BeCu2SnSe2S2 (C2)

This crystal was modelled from BeCu2SnSe4 (I-4; itself a constructed crystal) by replacing 50% of the Se by S in an ordered pattern.

Method
Our DFT code relaxed the cell in HSE06, with our DFT code's soft PAW datasets, plane waves to 420 eV, Gaussian smearing of 0.02 eV, and energies, forces and stresses corrected to twice the k-points along each axis by r2SCAN's change. That geometry also served for G0W0@r2SCAN (VASP). A copy was also relaxed with r2SCAN (our DFT code).

Computing times, on virtual CPUs of a shared AMD EPYC server
Method | k-points | One run
HSE06 (our DFT code) | 3×3×3 | 76 s on 1 CPU
r2SCAN (our DFT code) | 6×6×6 | 2.3 min on 1 CPU
r2SCAN-L (VASP) | 6×6×6 | not given
r2SCAN+SOC (our DFT code) | 6×6×6 | 2.5 min on 2 CPUs
DD-RSH-CAM (our DFT code) | 3×3×3 | 89 s on 1 CPU
G0W0@r2SCAN (VASP) | 3×3×3 | not given
evGW@r2SCAN (VASP) | 3×3×3 | not given
One run is the wall time to compute the 8-atom cell from scratch, at fixed geometry with those k-points, plus any analysis of its bands, orbitals and charges, which differs between methods. One run of DD-RSH-CAM (our DFT code) leaves out the run for its permittivity. Semilocal runs correct the energies, forces and stresses of HSE06 (our DFT code) for a coarse k-mesh, and a single run's time leaves them out.

The G0W0@r2SCAN gap is rough, as its basis and k-mesh aren't fully converged. The formation energy's elemental references include the S8 molecule. The HSE06 k-mesh is coarse, which can put its gap about 0.05 eV off.

Structure
data_BeCu2SnSe2S2
_symmetry_space_group_name_H-M 'C2'
_symmetry_Int_Tables_number 5
_cell_length_a 7.742
_cell_length_b 10.72
_cell_length_c 5.448
_cell_angle_alpha 90
_cell_angle_beta 134.66
_cell_angle_gamma 90
loop_
_atom_site_label
_atom_site_fract_x
_atom_site_fract_y
_atom_site_fract_z
Be1 0 0.5072 0
Cu1 0 0.0106 0
Cu2 0 0.2344 0.5
S1 0.2354 0.6136 0.0077
Se1 0.2222 0.3863 0.4723
Sn1 0 0.7481 0.5

Stability
At 0 K, HSE06 finds no imaginary vibration at the zone centre. Its HSE06 energy of mixing from BeCu2SnSe4 and BeCu2SnS4 in the I-4 structure is +8 meV/atom.

Properties
Property | Method and value
Band gap (eV) | HSE06 gives 1.54, G0W0@r2SCAN gives 1.12, r2SCAN gives 0.65
Formation energy (eV/atom) | HSE06 gives −0.579, r2SCAN gives −0.555
Volume per atom (Å³) | HSE06 gives 20.10, r2SCAN gives 19.90
Harmonic-mean electron mass (m_e) | r2SCAN gives 0.147

In HSE06 the gap is direct. evGW@r2SCAN tends to overestimate gaps. The self-consistent evGW@r2SCAN in the program VASP gives a band gap of 1.37 eV.